Relaxed point defects in In4Ga2O9 (C2/m)

Each is one defect in a periodic cell, named by the atoms that it adds and removes. Nearby atoms may have rearranged, and its site needn't be the most stable one. Unless it was free, the lattice is the bulk crystal's, which may come from another functional.

One O vacancy (Ga12In24O53, charge +2), loosely relaxed in r2SCAN:
89
Lattice="0 9.8683 0 -7.8306 4.9341 6.0433 11.7805 0 5.9185" pbc="T T T"
Ga -1.463 1.59 1.23
Ga -1.461 8.275 1.23
In -1.493 4.933 1.297
O -0.481 3.14 1.507
O -0.481 6.725 1.51
O -0.551 9.867 1.561
In 1.59 3.227 1.928
In 1.59 6.638 1.93
In 1.567 9.867 1.859
O 3.743 3.311 2.515
O 3.742 6.554 2.517
O -2.789 8.231 2.586
O -2.79 11.502 2.588
O -2.924 4.931 2.743
O 3.736 9.866 2.874
O 1.528 4.932 3.37
O 1.54 1.6 3.458
O 1.538 8.266 3.459
In 3.665 1.804 4.025
In 3.663 8.062 4.026
In -2.798 9.866 4.04
In 3.612 4.932 4.085
In -3.014 3.24 4.176
In -3.014 6.622 4.175
O 5.714 1.778 4.436
O -0.885 3.09 4.445
O 5.738 4.934 4.405
O -0.885 6.776 4.445
O 5.713 8.091 4.437
O -0.731 9.869 4.497
Ga 6.695 3.359 4.69
In -0.004 4.932 4.727
Ga 6.694 6.509 4.69
In 6.737 9.869 4.692
Ga 0.164 8.262 4.778
Ga 0.167 11.475 4.778
In -6.089 9.867 4.961
O 9.721 4.934 5.303
O 9.821 1.591 5.375
O 3.215 3.298 5.41
O -3.224 4.932 5.412
O 3.216 6.567 5.411
O -3.437 8.331 5.412
O 9.825 8.275 5.375
O -3.443 11.399 5.411
O 7.273 3.376 6.442
O 7.272 6.489 6.442
O 0.754 8.268 6.517
O 0.757 11.465 6.517
O 0.549 4.932 6.649
O -5.877 6.559 6.574
O 7.391 9.867 6.574
O -5.88 13.175 6.574
O -5.782 9.868 6.873
Ga 3.773 3.291 7.183
Ga 3.774 6.575 7.183
Ga -2.796 8.302 7.171
Ga -2.8 11.428 7.17
In -2.665 4.931 7.345
O 4.824 8.106 7.284
O 4.824 11.626 7.281
O 4.662 4.932 7.42
O -1.83 9.866 7.435
O -1.784 6.778 7.493
O -1.786 12.951 7.491
In 6.955 8.138 7.699
In 6.955 11.595 7.699
In 6.774 4.933 7.842
In 0.363 6.639 7.844
In 0.361 13.094 7.845
In 0.316 9.867 7.856
In 4.337 9.867 8.203
O 2.486 6.619 8.551
O 2.485 13.116 8.55
O 2.375 9.867 8.701
O 6.551 9.866 9.045
O 6.692 3.265 9.34
O 0.312 4.933 9.273
O 6.693 6.6 9.34
O 0.176 8.222 9.387
O 0.175 11.513 9.388
In 2.396 4.933 10.033
In 2.268 8.193 10.163
In 2.268 11.542 10.161
O 4.466 8.205 10.327
O 4.465 11.53 10.325
O 4.504 4.933 10.436
Ga 5.373 6.575 10.698
Ga 5.372 13.158 10.698

One Ga vacancy (Ga11In24O54, charge -3), loosely relaxed in r2SCAN:
89
Lattice="0 9.8683 0 -7.8306 4.9341 6.0433 11.7805 0 5.9185" pbc="T T T"
O 1.331 4.905 0.73
Ga -1.444 1.58 1.249
In -1.14 4.919 1.257
Ga -1.454 8.247 1.258
O -0.551 9.845 1.531
O -0.437 3.041 1.683
O -0.469 6.791 1.765
In 1.704 3.196 1.895
In 1.651 6.635 1.889
In 1.551 9.846 1.895
O 3.732 6.568 2.497
O -2.821 8.266 2.521
O -2.796 11.512 2.548
O 3.577 9.82 2.631
O 3.618 3.281 2.706
O -2.746 4.982 2.665
O 1.422 1.574 3.444
O 1.483 5.017 3.357
O 1.433 8.216 3.489
In 3.574 1.739 4.116
In -2.951 3.293 4.084
In 3.646 4.907 4.053
In 3.582 8.176 4.092
In -2.929 9.913 4.083
In -3.094 6.744 4.152
O 5.704 8.13 4.326
O 5.792 5.028 4.441
In 6.547 10.053 4.352
O -0.876 3.143 4.546
O -0.813 9.885 4.508
Ga 6.731 6.626 4.648
Ga 6.708 3.438 4.696
In 0.009 5.005 4.74
O -1.021 6.826 4.712
O 5.599 1.986 4.797
Ga 0.112 8.297 4.838
In -6.012 9.658 4.824
Ga 0.147 11.479 4.807
O -4.014 8.453 5.105
O 9.898 4.912 5.305
O -3.26 5.003 5.328
O 3.394 9.888 5.295
O 9.881 1.6 5.388
O 3.268 6.538 5.406
O 9.944 8.172 5.397
O -3.409 11.516 5.436
O 3.135 3.38 5.49
O 7.129 9.909 6.342
O 7.371 3.413 6.443
O 7.273 6.591 6.414
O 0.814 11.473 6.524
O 0.658 4.938 6.64
O -5.879 6.489 6.562
O 0.735 8.213 6.574
O -5.855 13.173 6.574
Ga 3.795 3.368 7.185
Ga 3.804 6.529 7.175
In 3.886 9.91 7.24
Ga -2.708 11.393 7.197
In -2.756 4.905 7.263
O 4.757 4.949 7.435
O 4.791 8.073 7.43
O -1.744 12.97 7.45
O -1.732 9.932 7.458
O 4.785 11.723 7.546
In 6.907 8.261 7.643
In 6.905 11.587 7.613
In 6.928 4.972 7.779
In 0.371 6.58 7.915
In 0.251 9.865 7.886
In 0.379 13.103 7.854
O -1.609 6.115 8.372
O 2.512 6.573 8.549
O 2.388 9.838 8.632
O 2.533 13.114 8.569
O 6.741 9.964 8.987
O 6.76 3.311 9.315
O 6.677 6.528 9.251
O 0.483 4.814 9.385
O 0.282 11.532 9.427
O 0.237 8.21 9.455
In 2.441 4.884 10.119
In 2.371 8.178 10.1
In 2.441 11.496 10.087
O 4.548 4.854 10.435
O 4.48 8.033 10.408
O 4.566 11.495 10.476
Ga 5.44 6.478 10.688
Ga 5.458 13.095 10.689

One Ga vacancy (Ga11In24O54, charge -2, atomic moments summing to 0.8 μB), loosely relaxed in r2SCAN:
89
Lattice="0 9.8683 0 -7.8306 4.9341 6.0433 11.7805 0 5.9185" pbc="T T T"
O 1.369 4.907 0.729
Ga -1.43 1.578 1.247
Ga -1.453 8.247 1.248
In -1.163 4.914 1.261
O -0.553 9.841 1.572
O -0.43 3.044 1.672
O -0.479 6.787 1.75
In 1.709 3.192 1.893
In 1.623 6.639 1.895
In 1.56 9.844 1.891
O 3.718 6.567 2.503
O -2.824 8.257 2.505
O -2.791 11.519 2.542
O 3.585 9.822 2.646
O 3.618 3.287 2.712
O -2.758 4.985 2.664
O 1.476 5.017 3.361
O 1.41 1.563 3.45
O 1.426 8.221 3.497
In -2.943 9.903 4.033
In 3.566 1.735 4.121
In -2.952 3.294 4.077
In 3.597 4.897 4.083
In 3.576 8.188 4.11
In -3.09 6.741 4.154
O 5.802 5.025 4.272
O 5.702 8.135 4.309
In 6.549 10.057 4.349
O -0.886 3.133 4.547
Ga 6.724 6.628 4.623
O -0.86 9.876 4.632
Ga 6.706 3.438 4.676
In -0.003 4.991 4.746
O -1.016 6.813 4.71
O 5.596 1.989 4.788
Ga 0.106 8.285 4.837
In -6.017 9.667 4.812
Ga 0.134 11.472 4.799
O -3.967 8.451 5.12
O 9.902 4.913 5.296
O -3.254 4.994 5.328
O 3.355 9.893 5.319
O 9.882 1.591 5.389
O 3.267 6.54 5.409
O 9.936 8.179 5.391
O -3.405 11.496 5.433
O 3.113 3.36 5.503
O 7.111 9.909 6.343
O 7.356 3.429 6.421
O 7.248 6.568 6.386
O 0.73 11.449 6.546
O 0.676 4.927 6.638
O -5.864 6.485 6.564
O 0.683 8.224 6.592
O -5.831 13.171 6.578
Ga 3.795 3.364 7.192
Ga 3.809 6.528 7.179
In 3.953 9.911 7.24
Ga -2.812 11.504 7.187
In -2.762 4.95 7.265
O 4.76 4.945 7.405
O 4.806 8.059 7.423
O -1.782 9.953 7.541
O 4.805 11.736 7.55
O -1.759 12.986 7.45
In 6.914 8.245 7.624
In 6.917 11.596 7.601
In 6.919 4.971 7.783
In 0.389 6.566 7.918
In 0.378 9.854 7.924
In 0.381 13.108 7.861
O -1.598 6.135 8.372
O 2.519 6.577 8.552
O 2.452 9.835 8.641
O 2.533 13.104 8.571
O 6.747 9.956 8.981
O 6.68 6.536 9.245
O 6.769 3.304 9.309
O 0.483 4.81 9.384
O 0.25 8.228 9.441
O 0.282 11.509 9.402
In 2.446 4.882 10.115
In 2.397 8.172 10.119
In 2.466 11.5 10.1
O 4.554 4.852 10.435
O 4.498 8.027 10.411
O 4.58 11.502 10.481
Ga 5.456 6.473 10.691
Ga 5.473 13.099 10.691

One In vacancy (Ga12In23O54, charge -3), loosely relaxed in r2SCAN:
89
Lattice="0 9.8683 0 -7.8306 4.9341 6.0433 11.7805 0 5.9185" pbc="T T T"
Ga -1.425 1.562 1.186
Ga -1.427 8.302 1.186
In -1.247 4.931 1.255
O -0.397 3.069 1.489
O -0.399 6.794 1.488
O -0.595 9.866 1.45
In 1.716 3.114 1.855
In 1.714 6.752 1.852
O -2.816 8.236 2.501
O -2.816 11.496 2.5
O 3.789 3.316 2.554
O -2.786 4.932 2.614
O 3.786 6.549 2.554
O 4.255 9.868 3.088
O 1.563 4.932 3.303
O 1.558 1.793 3.526
O 1.554 8.07 3.523
In -2.832 9.867 4.042
In -2.915 3.214 4.095
In 3.635 4.933 4.053
In -2.915 6.65 4.096
In 3.526 1.708 4.201
In 3.524 8.158 4.199
In 6.228 9.867 4.343
O -0.834 3.115 4.412
O -0.835 6.749 4.415
O 5.786 4.934 4.474
O -0.724 9.867 4.473
O 5.634 1.945 4.555
O 5.632 7.921 4.553
Ga 6.748 3.371 4.718
In 0.107 4.932 4.728
Ga 6.747 6.497 4.719
Ga 0.194 8.263 4.728
Ga 0.196 11.47 4.728
Ga -6.239 6.491 4.899
Ga -6.237 13.249 4.898
O -3.063 4.932 5.23
O 9.995 4.933 5.226
O 9.737 1.641 5.349
O 9.732 8.226 5.35
O -3.26 8.31 5.406
O -3.262 11.422 5.406
O 3.224 3.382 5.487
O 3.222 6.484 5.486
O 3.212 9.866 5.461
O 7.311 3.353 6.481
O -5.353 6.534 6.524
O 7.309 6.514 6.482
O 0.628 8.215 6.537
O 6.475 9.865 6.51
O 0.626 11.518 6.537
O -5.354 13.205 6.525
O 0.693 4.931 6.655
O -6.001 9.867 6.761
In -3.682 4.931 7.122
Ga 3.728 3.384 7.243
Ga 3.726 6.482 7.242
Ga -2.742 8.243 7.206
In 4.125 9.866 7.234
Ga -2.744 11.484 7.206
O 4.72 4.933 7.53
O -1.936 6.62 7.456
O -1.823 9.864 7.495
O -1.937 13.106 7.458
O 4.745 7.952 7.669
In 6.875 8.166 7.744
In 6.876 11.567 7.741
O 4.746 11.781 7.668
In 6.869 4.933 7.847
In 0.155 6.583 7.837
In 0.345 9.867 7.83
In 0.154 13.149 7.838
O 2.385 6.532 8.565
O 2.482 9.867 8.599
O 2.386 13.202 8.566
O 6.807 9.869 9.207
O 6.77 3.301 9.347
O 0.16 4.933 9.33
O 6.77 6.564 9.348
O 0.204 8.238 9.387
O 0.204 11.496 9.389
In 2.373 8.171 10.034
In 2.373 11.564 10.035
In 2.31 4.933 10.108
O 4.536 4.936 10.516
O 4.486 8.013 10.554
O 4.485 11.728 10.557
In 5.422 9.87 10.714

One interstitial O atom (Ga12In24O55, charge -2), loosely relaxed in r2SCAN:
91
Lattice="0 9.8683 0 -7.8306 4.9341 6.0433 11.7805 0 5.9185" pbc="T T T"
Ga -1.505 1.571 1.226
Ga -1.47 8.257 1.214
O -0.549 3.146 1.5
O -0.555 6.676 1.532
O -0.536 9.858 1.53
In 1.568 3.277 1.881
In 1.561 6.603 1.871
In 1.612 9.899 1.913
O 3.733 3.318 2.558
O 3.737 6.571 2.559
O -2.796 8.267 2.583
O 3.751 9.886 2.613
O -2.848 11.502 2.571
O -2.901 4.969 2.687
O 1.531 1.661 3.416
O 1.548 4.941 3.356
O 1.504 8.239 3.395
In 3.724 1.718 4.069
In -2.883 3.232 4.095
In 3.689 4.943 4.1
In -2.915 6.662 4.107
In 3.648 8.182 4.055
In -2.915 9.877 4.13
O -0.796 3.071 4.431
O -0.818 6.828 4.432
O 5.819 1.849 4.479
O 5.83 4.991 4.478
O 5.748 8.12 4.486
O -0.753 9.89 4.487
In -0.03 4.958 4.674
Ga 6.763 6.576 4.759
Ga 0.208 8.316 4.762
In 6.765 9.917 4.755
Ga 0.227 11.448 4.777
Ga 6.87 3.434 4.928
Ga -6.244 13.282 4.892
O 3.25 9.884 5.206
O -2.849 4.941 5.314
O 9.811 8.252 5.346
O 9.782 1.49 5.369
O 3.341 3.327 5.444
O 3.217 6.567 5.418
O -3.301 8.262 5.464
O -3.299 11.501 5.461
O 8.518 3.991 5.728
O 7.274 6.599 6.547
O 0.755 8.302 6.517
O 0.737 11.442 6.55
O -5.803 6.566 6.602
O 6.237 3.268 6.746
O 0.336 4.94 6.651
O -5.837 9.87 6.708
O 7.212 9.913 6.707
O -5.745 13.218 6.661
In 10.076 4.889 6.966
Ga 4.103 3.312 7.141
Ga 3.717 6.572 7.206
Ga -2.806 8.275 7.237
In 3.565 9.765 7.167
Ga -2.804 11.466 7.232
In -2.538 4.907 7.299
O 4.738 8.095 7.432
O -1.886 9.873 7.492
O 4.639 5.053 7.615
O -1.779 6.786 7.553
O -1.721 12.917 7.587
O 4.566 11.451 7.676
In 6.8 4.968 7.86
In 0.336 6.653 7.859
In 6.822 8.217 7.878
In 0.199 9.865 7.934
In 0.423 13.101 7.861
In 6.697 11.499 8.003
O 2.404 6.617 8.54
O 2.545 13.217 8.461
O 2.225 9.836 8.671
O 0.311 4.91 9.297
O 0.104 8.194 9.321
O 6.755 6.588 9.41
O 6.735 9.828 9.389
O 6.822 3.36 9.455
O 0.256 11.545 9.46
In 2.448 4.936 10.008
In 2.48 11.643 9.961
In 2.151 8.22 10.238
O 4.365 7.957 10.35
O 4.582 11.834 10.372
O 4.544 4.944 10.512
Ga 5.419 6.553 10.75
In 5.127 9.856 10.759
O 2.993 10 11.142

One interstitial O atom (Ga12In24O55, charge -1, atomic moments summing to 0.9 μB), loosely relaxed in r2SCAN:
91
Lattice="0 9.8683 0 -7.8306 4.9341 6.0433 11.7805 0 5.9185" pbc="T T T"
Ga -1.507 1.577 1.257
Ga -1.485 8.257 1.251
O -0.523 3.123 1.529
O -0.554 9.858 1.527
O -0.535 6.701 1.559
In 1.602 3.263 1.868
In 1.592 6.611 1.864
In 1.577 9.882 1.909
O 3.742 3.306 2.546
O 3.737 6.58 2.553
O -2.804 8.263 2.611
O -2.831 11.49 2.61
O -2.874 4.951 2.71
O 3.679 9.881 2.653
O 1.576 4.936 3.329
O 1.501 1.652 3.426
O 1.491 8.23 3.41
In 3.649 1.717 4.092
In -2.906 3.24 4.13
In 3.675 4.946 4.083
In -2.916 6.642 4.137
In 3.618 8.179 4.094
In -2.924 9.87 4.17
O 5.762 1.877 4.413
O 5.734 8.108 4.446
O -0.816 3.11 4.471
O 5.81 4.986 4.452
O -0.821 6.774 4.483
O -0.763 9.882 4.503
In 0.073 4.944 4.71
In 6.683 9.933 4.742
Ga 6.824 3.427 4.762
Ga 6.742 6.574 4.771
Ga 0.186 8.296 4.765
Ga 0.19 11.461 4.779
O -3.095 4.937 5.35
O 3.292 9.885 5.262
O 9.728 1.558 5.405
O 3.256 3.344 5.424
O 3.232 6.548 5.43
O 9.778 8.247 5.385
O -3.291 8.25 5.488
O -3.291 11.498 5.486
O 8.57 4.248 5.663
O 0.742 8.28 6.52
O 6.839 3.251 6.633
O 0.598 4.921 6.647
O -5.825 6.549 6.603
O 7.23 6.604 6.555
O 0.715 11.475 6.552
O -5.805 13.206 6.625
O -5.902 9.87 6.692
O 7.124 9.893 6.695
In 10.196 4.898 7.062
Ga 3.824 3.344 7.179
Ga 3.754 6.536 7.209
In 3.728 9.831 7.208
In -2.675 4.921 7.307
Ga -2.766 8.261 7.251
Ga -2.779 11.464 7.251
O 4.755 8.071 7.44
O 4.687 4.96 7.516
O -1.752 6.741 7.523
O -1.853 9.867 7.516
O 4.694 11.616 7.488
O -1.75 12.97 7.57
In 0.359 6.621 7.84
In 6.829 4.966 7.866
In 6.837 8.205 7.895
In 0.259 9.868 7.888
In 0.356 13.114 7.885
In 6.771 11.51 7.991
O 2.47 13.203 8.516
O 2.441 6.581 8.558
O 2.301 9.862 8.653
O 0.283 4.93 9.324
O 0.168 8.191 9.324
O 6.788 3.345 9.425
O 6.758 6.572 9.411
O 6.728 9.841 9.39
O 0.242 11.522 9.466
In 2.395 11.623 10.027
In 2.385 4.943 10.08
In 2.236 8.19 10.172
O 4.392 7.946 10.307
O 4.522 11.815 10.272
O 4.499 4.94 10.497
Ga 5.424 6.529 10.747
In 5.115 9.862 10.736
Ga 5.478 13.256 10.767
O 2.974 9.963 11.164

One interstitial Ga atom (Ga13In24O54, charge +3), loosely relaxed in r2SCAN:
91
Lattice="0 9.8683 0 -7.8306 4.9341 6.0433 11.7805 0 5.9185" pbc="T T T"
Ga -1.463 1.571 1.214
Ga -1.463 8.294 1.214
In -0.669 4.932 1.4
O -0.516 9.866 1.424
O -0.339 2.962 1.572
O -0.338 6.904 1.573
In 1.767 3.158 1.892
In 1.767 6.708 1.892
In 1.56 9.867 1.946
O -2.635 4.934 2.429
O 3.801 3.311 2.526
O 3.801 6.559 2.527
O -2.802 8.214 2.537
O -2.801 11.521 2.538
O 3.687 9.869 2.66
O 1.516 4.934 3.242
O 1.515 1.609 3.439
O 1.515 8.259 3.44
In 3.607 1.662 4.101
In -2.853 3.223 4.065
In 3.609 4.934 4.061
In -2.852 6.646 4.064
In 3.607 8.207 4.103
In -2.843 9.868 4.118
O 5.715 4.937 4.415
O 5.692 1.82 4.488
O -0.784 3.143 4.493
O -0.784 6.73 4.495
O 5.692 8.054 4.486
O -0.726 9.87 4.468
Ga 6.631 3.358 4.653
Ga 6.632 6.517 4.653
In 6.631 9.871 4.666
In 0.209 4.936 4.813
Ga 0.202 8.273 4.795
Ga 0.201 11.468 4.793
Ga -6.346 6.57 4.898
Ga -6.347 13.161 4.898
O -3.191 4.935 5.178
O 3.093 3.303 5.342
O 3.093 6.564 5.341
O 9.757 1.603 5.372
O -3.32 8.257 5.435
O 9.759 8.264 5.371
O 3.393 9.87 5.355
O -3.319 11.48 5.435
O 9.844 4.934 5.511
O 7.201 3.514 6.499
O 7.202 6.358 6.497
Ga 8.394 4.936 6.638
O -5.706 6.481 6.595
O 0.744 8.257 6.568
O 7.067 9.868 6.621
O 0.744 11.482 6.567
O -5.706 13.253 6.595
O 0.774 4.935 6.718
O -6.32 9.866 6.75
Ga 3.576 3.267 7.104
Ga 3.576 6.597 7.104
In -2.823 4.935 7.161
Ga -2.719 8.27 7.193
Ga -2.721 11.467 7.194
O 4.42 4.932 7.263
In 3.906 9.867 7.285
O -1.783 6.703 7.508
O 4.773 7.984 7.48
O -1.8 9.869 7.471
O 4.774 11.75 7.482
O -1.784 13.034 7.507
In 6.881 8.165 7.808
In 6.883 11.57 7.808
In 0.303 6.621 7.88
In 0.324 9.87 7.879
In 0.302 13.118 7.879
In 6.13 4.931 8.3
O 2.42 6.607 8.572
O 2.419 13.129 8.571
O 2.452 9.868 8.767
O 6.854 9.868 9.239
O 0.269 4.935 9.319
O 6.737 3.251 9.396
O 6.737 6.614 9.395
O 0.201 8.268 9.458
O 0.2 11.47 9.457
In 2.357 4.934 10.051
In 2.313 8.162 10.11
In 2.313 11.573 10.109
O 4.629 4.932 10.252
O 4.411 8.073 10.487
O 4.411 11.659 10.488
In 5.434 9.866 10.652

One interstitial Ga atom (Ga13In24O54, charge +1), loosely relaxed in r2SCAN:
91
Lattice="0 9.8683 0 -7.8306 4.9341 6.0433 11.7805 0 5.9185" pbc="T T T"
Ga -1.449 1.585 1.178
In -1.349 4.932 1.241
Ga -1.449 8.281 1.178
O -0.446 3.1 1.448
O -0.447 6.765 1.449
O -0.513 9.867 1.48
In 1.627 3.248 1.879
In 1.627 6.619 1.879
In 1.612 9.867 1.869
O 3.84 3.227 2.434
O 3.84 6.64 2.434
O -2.775 8.244 2.508
O -2.775 11.493 2.509
O -2.841 4.933 2.652
O 3.676 9.867 2.67
Ga 4.456 4.933 3.236
O 1.124 4.932 3.313
O 1.533 1.656 3.41
O 1.533 8.21 3.41
In -2.997 3.197 4.033
In -2.995 6.67 4.029
In -2.821 9.868 4.011
In 3.629 1.725 4.116
In 3.629 8.141 4.116
O 5.732 1.836 4.414
O -0.914 2.967 4.385
O 5.978 4.935 4.379
O -0.912 6.9 4.385
O 5.732 8.032 4.414
O -0.739 9.868 4.463
In 6.664 9.868 4.585
Ga 6.826 3.299 4.723
In -0.498 4.933 4.716
Ga 6.827 6.569 4.723
Ga 0.203 8.296 4.744
Ga 0.203 11.441 4.744
In 2.557 4.929 4.974
O -2.72 4.935 5.268
O 9.772 4.933 5.264
O 3.396 9.867 5.274
O 9.724 1.601 5.359
O -3.349 8.287 5.365
O 9.724 8.267 5.359
O -3.348 11.448 5.369
O 3.058 3.027 5.715
O 3.062 6.831 5.71
O 0.82 4.934 6.378
O 7.268 3.322 6.499
O 7.269 6.546 6.498
O 0.633 8.321 6.536
O 7.188 9.868 6.52
O 0.623 11.415 6.537
O -5.74 6.531 6.574
O -5.744 13.204 6.574
O -5.835 9.868 6.747
Ga -2.725 8.161 7.059
Ga -2.721 11.572 7.062
In 3.805 9.869 7.219
Ga 3.873 3.275 7.344
In -2.749 4.934 7.298
Ga 3.873 6.594 7.345
O 4.727 4.934 7.429
O -1.67 6.697 7.432
O -1.67 13.039 7.434
O 4.836 8.122 7.615
O 4.836 11.615 7.619
O -2.031 9.865 7.655
In 6.852 4.935 7.818
In 0.458 6.62 7.766
In 6.923 8.21 7.767
In 6.924 11.526 7.767
In 0.459 13.116 7.766
In 0.266 9.868 7.945
O 2.493 6.564 8.606
O 2.494 13.173 8.606
O 2.374 9.868 8.659
O 0.272 4.933 9.153
O 6.869 9.868 9.226
O 6.722 3.316 9.368
O 6.723 6.55 9.368
O 0.24 8.181 9.371
O 0.241 11.556 9.371
In 2.354 4.934 10.095
In 2.34 8.19 10.118
In 2.34 11.545 10.118
O 4.492 4.935 10.46
O 4.44 8.084 10.498
O 4.438 11.651 10.499
Ga 5.419 6.534 10.747
In 5.475 9.868 10.707
Ga 5.416 13.202 10.747

One interstitial Ga atom (Ga13In24O54, charge +2, atomic moments summing to 0.7 μB), loosely relaxed in r2SCAN:
91
Lattice="0 9.8683 0 -7.8306 4.9341 6.0433 11.7805 0 5.9185" pbc="T T T"
Ga -1.448 1.588 1.175
In -1.404 4.931 1.211
Ga -1.449 8.277 1.175
O -0.458 3.119 1.45
O -0.46 6.745 1.451
O -0.517 9.866 1.491
In 1.611 3.248 1.882
In 1.609 6.619 1.882
In 1.599 9.867 1.868
O 3.849 3.302 2.491
O 3.847 6.569 2.491
O -2.772 8.244 2.508
O -2.772 11.492 2.508
O -2.848 4.933 2.662
O 3.665 9.867 2.671
Ga 4.577 4.936 3.146
O 1.543 1.671 3.415
O 1.209 4.932 3.354
O 1.542 8.196 3.414
In -3.008 3.19 4.034
In -3.006 6.679 4.032
In -2.82 9.869 4.004
In 3.635 1.702 4.115
In 3.634 8.166 4.115
O 5.735 1.827 4.387
O -0.916 2.975 4.379
O 5.881 4.933 4.449
O -0.914 6.895 4.379
O 5.734 8.038 4.388
O -0.74 9.87 4.495
In 6.673 9.867 4.598
Ga 6.811 3.295 4.733
In -0.523 4.935 4.693
Ga 6.81 6.57 4.733
Ga 0.204 8.294 4.743
Ga 0.204 11.447 4.742
In 2.448 4.931 5.053
O 9.722 4.931 5.239
O -2.748 4.935 5.253
O 3.37 9.868 5.293
O 9.73 1.601 5.351
O -3.371 8.296 5.364
O 9.731 8.264 5.351
O -3.372 11.44 5.365
O 3.223 3.13 5.636
O 3.228 6.73 5.631
O 0.752 4.934 6.394
O 7.271 3.328 6.498
O 7.271 6.538 6.498
O 0.68 8.29 6.525
O 7.185 9.868 6.527
O 0.674 11.448 6.526
O -5.727 6.54 6.587
O -5.731 13.193 6.587
O -5.821 9.868 6.767
Ga -2.739 8.164 7.044
Ga -2.741 11.575 7.045
In 3.84 9.869 7.231
In -2.772 4.936 7.279
Ga 3.891 3.282 7.36
Ga 3.89 6.588 7.358
O -1.7 6.701 7.425
O -1.702 13.036 7.425
O 4.727 4.935 7.489
O 4.844 8.115 7.59
O -2.001 9.869 7.628
O 4.844 11.622 7.591
In 6.847 4.933 7.826
In 0.415 6.627 7.801
In 6.93 8.209 7.766
In 6.93 11.526 7.766
In 0.414 13.109 7.802
In 0.319 9.868 7.904
O 2.481 6.571 8.582
O 2.481 13.165 8.583
O 2.389 9.867 8.655
O 0.27 4.933 9.158
O 6.864 9.868 9.227
O 6.713 3.308 9.365
O 6.714 6.557 9.365
O 0.213 8.207 9.367
O 0.213 11.527 9.368
In 2.367 4.933 10.087
In 2.337 8.189 10.111
In 2.335 11.543 10.112
O 4.498 4.933 10.492
O 4.438 8.088 10.499
O 4.437 11.644 10.499
In 5.486 9.866 10.721
Ga 5.422 6.539 10.754
Ga 5.419 13.193 10.753

One interstitial In atom (Ga12In25O54, charge +3), loosely relaxed in r2SCAN:
91
Lattice="0 9.8683 0 -7.8306 4.9341 6.0433 11.7805 0 5.9185" pbc="T T T"
Ga -1.409 1.667 1.261
Ga -1.412 8.199 1.258
O -0.527 3.304 1.541
O -0.562 6.534 1.528
O -0.554 9.863 1.498
In 1.653 3.223 1.753
In 1.642 6.631 1.758
In 1.572 9.863 1.882
O 3.737 3.312 2.539
O 3.735 6.549 2.541
O -2.769 8.193 2.6
O 3.674 9.862 2.588
O -2.767 11.534 2.601
O -2.781 4.93 2.756
In -0.647 4.917 3.018
O 1.485 4.93 3.249
O 1.479 1.667 3.398
O 1.473 8.187 3.396
In 3.937 4.931 3.913
In 3.578 1.701 4.013
In 3.573 8.161 4.015
In -2.867 9.863 4.112
In -2.95 3.218 4.244
In -2.947 6.635 4.244
O 5.669 1.955 4.514
O -0.768 3.297 4.47
O -0.764 6.556 4.46
O 5.664 7.918 4.508
O -0.74 9.864 4.5
O 5.881 4.936 4.583
Ga 0.114 8.196 4.736
In 6.368 9.869 4.696
Ga 0.119 11.528 4.735
Ga 6.822 3.346 4.772
Ga 6.815 6.527 4.761
O 3.75 9.867 5.226
In 1.298 4.934 5.288
O 9.835 1.679 5.4
O 3.005 3.497 5.383
O -3.387 4.927 5.362
O 3.004 6.365 5.387
O 9.835 8.17 5.396
O -3.251 8.279 5.491
O -3.258 11.444 5.492
O 7.516 3.508 6.531
O 7.503 6.378 6.528
O -5.874 6.513 6.549
O 0.654 8.173 6.514
O 0.661 11.55 6.514
In 9.241 4.987 6.643
O -5.885 13.206 6.553
O -5.746 9.865 6.679
O 6.751 9.865 6.683
O 0.102 4.929 6.821
Ga 3.69 3.342 7.15
In -2.611 4.927 7.213
Ga 3.687 6.519 7.156
Ga -2.739 8.294 7.247
In 4.123 9.864 7.216
Ga -2.743 11.43 7.247
O 4.628 4.93 7.339
O 4.829 7.916 7.401
O 4.831 11.813 7.401
O -1.82 9.863 7.631
O -1.835 6.766 7.672
O -1.835 12.955 7.668
In 0.375 9.863 7.774
In 6.915 8.166 7.901
In 6.922 11.569 7.893
In 6.582 4.927 7.992
In 0.234 6.65 8.011
In 0.235 13.076 8.006
O 2.384 6.497 8.501
O 2.478 9.861 8.466
O 2.386 13.231 8.495
O 6.812 9.865 9.325
O 6.752 3.309 9.373
O 6.753 6.547 9.372
O 0.18 4.929 9.483
O 0.279 8.294 9.453
O 0.279 11.436 9.452
In 2.423 8.139 9.95
In 2.43 11.585 9.932
In 2.285 4.927 10.181
O 4.477 4.929 10.333
O 4.493 8.021 10.285
O 4.495 11.705 10.282
Ga 5.401 6.495 10.708
In 5.263 9.863 10.743
Ga 5.4 13.23 10.709
O 2.567 9.865 11.122
